Relaxed structures: Ag(001) on Sc2O3(110) (bixbyite structure)

The metal film is strained to fit the substrate, and the learned potential PET-MAD placed it. DFT then relaxed the substrate's upper half and the film's two nearest planes, with the rest of the film rigid.

The substrate's slab alone (96 O and 64 Sc atoms), relaxed in r2SCAN+rVV10:
160
Lattice="8.4983 0 0 2.8328 16.0246 0 0 0 32.0099" pbc="T T F"
O 5.356 1.201 5.5
O 4.779 6.732 5.508
O 2.523 9.213 5.5
O 10.444 14.744 5.508
Sc 1.056 5.086 5.617
O 8.932 7.026 5.58
Sc 6.721 13.098 5.617
O 6.099 15.039 5.58
O 2.112 3.327 5.669
O 7.778 11.339 5.669
Sc 4.031 2.662 5.793
O 7.66 4.728 5.83
Sc 6.845 6.725 5.796
Sc 9.697 10.675 5.793
O 4.827 12.741 5.83
Sc 4.013 14.737 5.796
O 0.856 0.672 5.874
O 6.522 8.684 5.874
Sc 7.277 0.722 5.96
Sc 4.444 8.734 5.96
O 4.845 3.979 7
Sc 1.595 7.855 7.01
O 10.511 11.991 7
Sc 7.261 15.867 7.01
Sc 1.361 2.012 7.245
O 2.139 5.746 7.156
Sc 7.027 10.024 7.245
O 7.804 13.758 7.156
O 7.809 2.316 7.304
Sc 4.238 5.977 7.326
O 4.976 10.328 7.304
Sc 9.903 13.989 7.326
O 3.474 1.665 7.42
O 9.14 9.677 7.42
Sc 6.873 4.112 7.621
Sc 4.04 12.124 7.621
O 6.303 6.198 7.683
O 3.655 7.965 7.674
O 3.47 14.211 7.683
O 9.321 15.977 7.674
O 0.818 0.731 8.933
Sc 4.021 3.147 8.887
O 9.319 7.304 8.915
O 6.483 8.743 8.933
Sc 9.687 11.159 8.887
O 6.487 15.316 8.915
O 1.894 3.238 8.996
O 7.559 11.25 8.996
Sc 7.296 1.279 9.107
Sc 1.614 5.287 9.134
Sc 4.463 9.291 9.107
Sc 7.28 13.3 9.134
O 8.089 4.862 9.195
O 5.256 12.874 9.195
O 6.062 3.002 9.269
O 3.776 5.174 9.267
O 3.229 11.015 9.269
O 9.441 13.187 9.267
Sc 7.292 6.878 9.362
Sc 4.459 14.89 9.362
O 6.336 0.096 10.507
O 3.503 8.108 10.507
Sc 1.61 1.864 10.559
O 3.761 2.042 10.587
Sc 7.275 9.876 10.559
O 9.427 10.054 10.587
Sc 7.076 4.009 10.836
O 6.078 5.863 10.77
Sc 1.416 8.01 10.808
Sc 4.243 12.021 10.836
O 3.245 13.876 10.77
Sc 7.081 16.023 10.808
O 8.086 2.149 10.91
O 5.253 10.161 10.91
O 1.897 5.97 11.083
Sc 4.046 6.153 11.085
O 7.563 13.982 11.083
Sc 9.712 14.165 11.085
O 7.829 7.912 11.157
O 4.996 15.925 11.157
Sc 6.876 1.147 12.319
Sc 4.043 9.16 12.319
O 1.894 2.821 12.402
O 8.089 4.99 12.41
O 7.56 10.833 12.402
O 5.256 13.002 12.41
O 6.07 3.139 12.473
O 3.237 11.152 12.473
Sc 4.039 2.721 12.59
Sc 6.878 6.715 12.57
Sc 9.705 10.733 12.59
Sc 4.045 14.728 12.57
O 4.844 0.722 12.72
O 3.76 4.774 12.662
O 4.843 7.283 12.732
O 2.011 8.734 12.72
O 9.425 12.787 12.662
O 10.509 15.296 12.732
Sc 1.614 4.873 12.848
Sc 7.28 12.886 12.848
O 7.821 1.776 14.045
O 7.697 7.995 13.977
O 4.988 9.788 14.045
O 4.864 16.008 13.977
Sc 7.284 3.85 14.052
Sc 4.451 11.862 14.052
Sc 1.414 2.002 14.259
Sc 4.239 6.008 14.293
O 2.166 6.34 14.259
Sc 7.08 10.014 14.259
Sc 9.905 14.021 14.293
O 7.831 14.352 14.259
O 6.326 5.66 14.366
O 3.494 13.672 14.366
Sc 4.029 0.152 14.513
Sc 9.694 8.164 14.513
O 3.49 2.231 14.574
O 9.155 10.243 14.574
O 0.822 4.009 14.651
O 6.487 12.021 14.651
Sc 6.846 7.106 15.805
Sc 4.013 15.118 15.805
O 6.454 3.248 15.867
O 3.641 4.715 15.92
O 4.737 7.242 15.9
O 3.621 11.261 15.867
O 9.306 12.728 15.92
O 10.403 15.254 15.9
O 0.93 1.198 16.133
Sc 7.281 1.267 16.063
Sc 1.636 5.294 16.142
O 6.595 9.21 16.133
Sc 4.449 9.279 16.063
Sc 7.302 13.306 16.142
O 5.215 0.88 16.156
O 8.916 7.011 16.218
O 2.382 8.893 16.156
O 6.083 15.023 16.218
Sc 4.385 2.84 16.459
Sc 10.05 10.852 16.459
O 9.204 4.085 17.477
Sc 4.487 5.781 17.463
O 6.58 5.99 17.46
O 6.372 12.097 17.477
Sc 10.152 13.793 17.463
O 3.748 14.003 17.46
Sc 7.033 3.984 17.646
Sc 9.903 7.987 17.61
Sc 4.2 11.997 17.646
Sc 7.07 15.999 17.61
O 3.155 1.708 17.816
Sc 1.152 2.216 17.805
O 2.604 6.429 17.837
O 8.82 9.72 17.816
Sc 6.817 10.229 17.805
O 8.27 14.441 17.837
O 7.653 1.958 17.983
O 4.82 9.97 17.983
O 5.056 3.921 18.064
O 2.224 11.934 18.064

The strained film alone (64 Ag atoms), relaxed in r2SCAN+rVV10:
64
Lattice="8.4983 0 0 2.8328 16.0246 0 0 0 32.0099" pbc="T T F"
Ag 1.003 0.534 20.384
Ag 5.252 0.534 20.384
Ag 2.951 2.537 20.384
Ag 7.2 2.537 20.384
Ag 4.898 4.54 20.384
Ag 9.147 4.54 20.384
Ag 2.597 6.543 20.384
Ag 6.846 6.543 20.384
Ag 4.544 8.547 20.384
Ag 8.793 8.547 20.384
Ag 2.242 10.55 20.384
Ag 6.492 10.55 20.384
Ag 4.19 12.553 20.384
Ag 8.439 12.553 20.384
Ag 6.137 14.556 20.384
Ag 10.387 14.556 20.384
Ag 3.129 0.535 22.346
Ag 7.378 0.535 22.346
Ag 0.827 2.538 22.346
Ag 5.076 2.538 22.346
Ag 2.775 4.541 22.346
Ag 7.024 4.541 22.346
Ag 4.722 6.544 22.346
Ag 8.971 6.544 22.346
Ag 2.421 8.547 22.346
Ag 6.67 8.547 22.346
Ag 4.368 10.55 22.346
Ag 8.617 10.55 22.346
Ag 6.316 12.553 22.346
Ag 10.565 12.553 22.346
Ag 4.014 14.557 22.346
Ag 8.263 14.557 22.346
Ag 1.008 0.538 24.345
Ag 5.257 0.538 24.345
Ag 2.955 2.541 24.345
Ag 7.205 2.541 24.345
Ag 4.903 4.544 24.345
Ag 9.152 4.544 24.345
Ag 2.601 6.548 24.345
Ag 6.85 6.548 24.345
Ag 4.549 8.55 24.345
Ag 8.798 8.55 24.345
Ag 2.247 10.554 24.345
Ag 6.496 10.554 24.345
Ag 4.195 12.557 24.345
Ag 8.444 12.557 24.345
Ag 6.142 14.56 24.345
Ag 10.392 14.56 24.345
Ag 3.132 0.538 26.382
Ag 7.382 0.538 26.382
Ag 0.831 2.541 26.382
Ag 5.08 2.541 26.382
Ag 2.778 4.544 26.382
Ag 7.028 4.544 26.382
Ag 4.726 6.547 26.382
Ag 8.975 6.547 26.382
Ag 2.424 8.55 26.382
Ag 6.673 8.55 26.382
Ag 4.372 10.554 26.382
Ag 8.621 10.554 26.382
Ag 6.319 12.557 26.382
Ag 10.569 12.557 26.382
Ag 4.018 14.56 26.382
Ag 8.267 14.56 26.382
